Relaxed structures from a DFT study of the reaction O-H* + P(NMe2)3 → O-P(NMe2)2* + HNMe2 (first ligand exchange) on α-cristobalite SiO2(101) with 4.9 single silanols per nm²

They can include metastable forms and reference structures, such as a clean host or a free molecule. Learned potentials proposed many of the starting structures, and made any amorphous part.

A slab (C4H27N2O64PSi32), relaxed in r2SCAN+rVV10 with the first 40 atoms held:
130
Lattice="12.8567 0 0 -2.0524 12.6918 0 0 0 27.5" pbc="T T F"
H 7.08 2.814 6
H 3.353 5.987 6
H -0.375 9.16 6
H 8.755 12.333 6
H 1.73 0.184 6.474
H 10.859 3.357 6.474
H 7.132 6.53 6.474
H 3.405 9.703 6.474
O 5.86 1.102 7.332
O 2.133 4.275 7.332
O 11.262 7.448 7.332
O 7.535 10.621 7.332
Si 6.589 2.542 7.355
Si 2.862 5.715 7.355
Si -0.866 8.888 7.355
Si 8.264 12.061 7.355
Si 2.254 0.294 7.843
O 9.266 0.518 7.774
Si 11.383 3.467 7.843
O 5.539 3.691 7.774
Si 7.656 6.64 7.843
O 1.812 6.864 7.774
Si 3.929 9.813 7.843
O 10.942 10.037 7.774
O 0 2.816 7.898
O 9.129 5.989 7.898
O 5.402 9.162 7.898
O 1.675 12.335 7.898
Si 5.232 0.017 8.345
O 2.383 1.84 8.29
Si 1.505 3.19 8.345
O 11.512 5.013 8.29
Si 10.634 6.363 8.345
O 7.785 8.186 8.29
Si 6.907 9.536 8.345
O 4.058 11.358 8.29
O 7.806 2.577 8.414
O 4.078 5.75 8.414
O 0.351 8.923 8.414
O 9.48 12.096 8.414
Si 9.11 1.721 8.85
Si 10.771 11.238 8.844
O 10.409 2.68 8.862
Si 5.377 4.89 8.856
O 6.679 5.846 8.864
Si 1.648 8.064 8.853
O 2.953 9.018 8.866
O -0.773 12.182 8.868
O 5.265 0.633 9.842
O 1.545 3.838 9.819
O 10.684 7.012 9.819
O 6.921 10.149 9.838
O 10.481 10.667 10.325
O 8.961 1.152 10.351
O 5.186 4.309 10.352
O 1.441 7.495 10.352
O 0.199 2.083 11.221
O 9.237 5.314 11.188
O 1.821 11.612 11.236
Si 4.648 0.347 11.306
Si 0.923 3.532 11.268
Si 10.022 6.727 11.255
O 5.527 8.498 11.333
Si 6.311 9.916 11.314
O -0.14 4.691 11.639
O 8.999 7.916 11.617
O 3.61 1.524 11.694
O 5.322 11.133 11.679
O -0.326 10.136 11.84
Si 11.061 10.805 11.823
Si 9.469 1.368 11.874
Si 5.691 4.492 11.883
Si 1.943 7.646 11.884
O 10.942 0.752 12.115
O 7.177 3.891 12.078
O 3.419 7.036 12.066
O 9.587 2.936 12.255
Si 8.714 4.289 12.335
O 5.792 6.052 12.282
O 2.031 9.201 12.334
Si 1.164 10.559 12.268
O -1.621 12.349 12.269
O 5.795 0.339 12.444
Si 12.5 1.067 12.363
O 2.098 3.575 12.373
O 11.185 6.715 12.381
Si 4.948 7.425 12.406
O 7.506 9.922 12.405
O 8.418 0.615 12.826
Si 3.392 2.694 12.798
O 4.682 3.671 12.845
Si -0.364 5.842 12.754
O 0.915 6.831 12.834
Si 8.801 9.033 12.774
O 10.093 10.012 12.845
Si 5.129 12.267 12.83
O 1.094 11.276 13.726
O -0.104 1.752 13.823
O 8.903 5.012 13.789
O 5.01 8.027 13.91
H 0.826 1.799 14.098
O 2.98 2.086 14.241
H 9.791 4.952 14.164
O -0.71 5.16 14.194
H 8.658 7.356 14.237
O 8.523 8.31 14.201
H 5.85 8.375 14.228
O 5.067 11.652 14.314
H -0.357 4.277 14.351
H 3.363 1.272 14.641
H 4.192 11.35 14.637
H -0.04 8.335 14.994
H -0.625 9.996 15.12
P 1.993 11.104 15.08
H -0.663 12.298 15.178
H 2.237 7.793 15.516
C -0.006 9.244 15.604
N 1.37 9.704 15.737
N 1.322 12.489 15.852
H 3.32 9.045 16.14
C -0.123 12.542 16.092
C 2.298 8.669 16.172
H 1.657 0.865 16.39
H -0.437 9.015 16.584
H 5.2 0.132 16.834
H -0.429 11.855 16.89
C 4.131 0.19 17.042
H 2.071 8.354 17.196
H 3.882 1.221 17.299
H 1.852 12.243 17.907

A slab (C4H27N2O64PSi32), relaxed in r2SCAN+rVV10 with the first 40 atoms held:
130
Lattice="12.8567 0 0 -2.0524 12.6918 0 0 0 27.5" pbc="T T F"
H 7.08 2.814 6
H 3.353 5.987 6
H -0.375 9.16 6
H 8.755 12.333 6
H 1.73 0.184 6.474
H 10.859 3.357 6.474
H 7.132 6.53 6.474
H 3.405 9.703 6.474
O 5.86 1.102 7.332
O 2.133 4.275 7.332
O 11.262 7.448 7.332
O 7.535 10.621 7.332
Si 6.589 2.542 7.355
Si 2.862 5.715 7.355
Si -0.866 8.888 7.355
Si 8.264 12.061 7.355
Si 2.254 0.295 7.843
O 9.267 0.518 7.773
Si 11.383 3.467 7.843
O 5.539 3.691 7.773
Si 7.656 6.64 7.843
O 1.812 6.864 7.773
Si 3.929 9.813 7.843
O 10.941 10.037 7.773
O 0 2.816 7.898
O 9.129 5.989 7.898
O 5.402 9.162 7.898
O 1.675 12.335 7.898
Si 5.232 0.017 8.345
O 2.383 1.84 8.29
Si 1.505 3.19 8.345
O 11.512 5.013 8.29
Si 10.634 6.363 8.345
O 7.785 8.186 8.29
Si 6.907 9.536 8.345
O 4.058 11.358 8.29
O 7.806 2.577 8.414
O 4.078 5.75 8.414
O 0.351 8.923 8.414
O 9.481 12.096 8.414
Si 9.109 1.722 8.843
Si 10.774 11.238 8.847
O 10.408 2.679 8.862
Si 5.375 4.888 8.852
O 6.678 5.845 8.864
Si 1.651 8.067 8.859
O 2.955 9.02 8.862
O -0.773 12.187 8.865
O 5.292 0.635 9.837
O 1.547 3.838 9.82
O 10.647 7.004 9.827
O 6.913 10.143 9.839
O 8.946 1.138 10.338
O 5.167 4.278 10.333
O 10.514 10.679 10.337
O 1.467 7.534 10.376
O 0.107 2.156 11.215
O 1.802 11.627 11.218
Si 4.619 0.358 11.272
Si 0.889 3.575 11.263
O 9.16 5.395 11.265
Si 9.987 6.785 11.282
Si 6.292 9.934 11.311
O 5.469 8.545 11.373
O 3.586 1.556 11.596
O -0.129 4.774 11.612
O 9.005 8.015 11.631
O 5.308 11.18 11.631
Si 11.068 10.87 11.843
Si 9.448 1.408 11.851
Si 5.663 4.478 11.862
Si 1.939 7.707 11.92
O -0.325 10.207 11.934
O 10.899 0.763 12.128
O 7.138 3.855 12.07
O 3.408 7.09 12.148
O 9.575 2.977 12.183
O 5.772 6.044 12.214
O -1.624 12.432 12.232
Si 1.172 10.631 12.341
O 5.75 0.368 12.44
Si 12.454 1.118 12.355
O 2.051 3.561 12.388
Si 8.661 4.302 12.356
O 11.162 6.751 12.392
Si 4.964 7.422 12.44
O 2.036 9.262 12.378
O 7.472 9.977 12.409
Si 3.364 2.682 12.741
Si 5.106 12.325 12.748
O 8.37 0.686 12.815
O 4.633 3.68 12.83
Si -0.375 5.895 12.758
Si 8.797 9.128 12.796
O 0.887 6.902 12.851
O 10.067 10.124 12.863
O -0.175 1.803 13.819
O 1.17 11.407 13.77
O 8.773 4.898 13.859
O 5.311 7.864 13.95
H 3.199 0.965 14.144
H 0.736 1.79 14.144
O 3.043 1.921 14.151
O -0.686 5.166 14.179
H 9.647 5.155 14.174
O 5.067 11.637 14.223
H -0.448 4.236 14.254
O 8.623 8.459 14.259
H 7.82 7.938 14.376
H 4.94 8.646 14.428
H 1.953 11.235 14.351
P 3.91 11.233 15.279
H 6.667 10.343 15.583
N 4.653 9.771 15.801
H 8.181 0.091 16.115
H 2.765 8.992 16.3
C 6.034 9.811 16.291
H 6.406 8.788 16.378
N 4.081 12.439 16.417
H 7.263 1.495 16.662
H 4.143 7.964 16.726
C 3.784 8.995 16.689
C 7.376 0.412 16.774
H 2.016 12.402 16.752
H 4.829 1.294 16.993
C 4.959 0.215 17.13
H 6.099 10.287 17.276
H 3.773 9.397 17.711
H 7.659 0.201 17.811
H 5.036 0.01 18.204
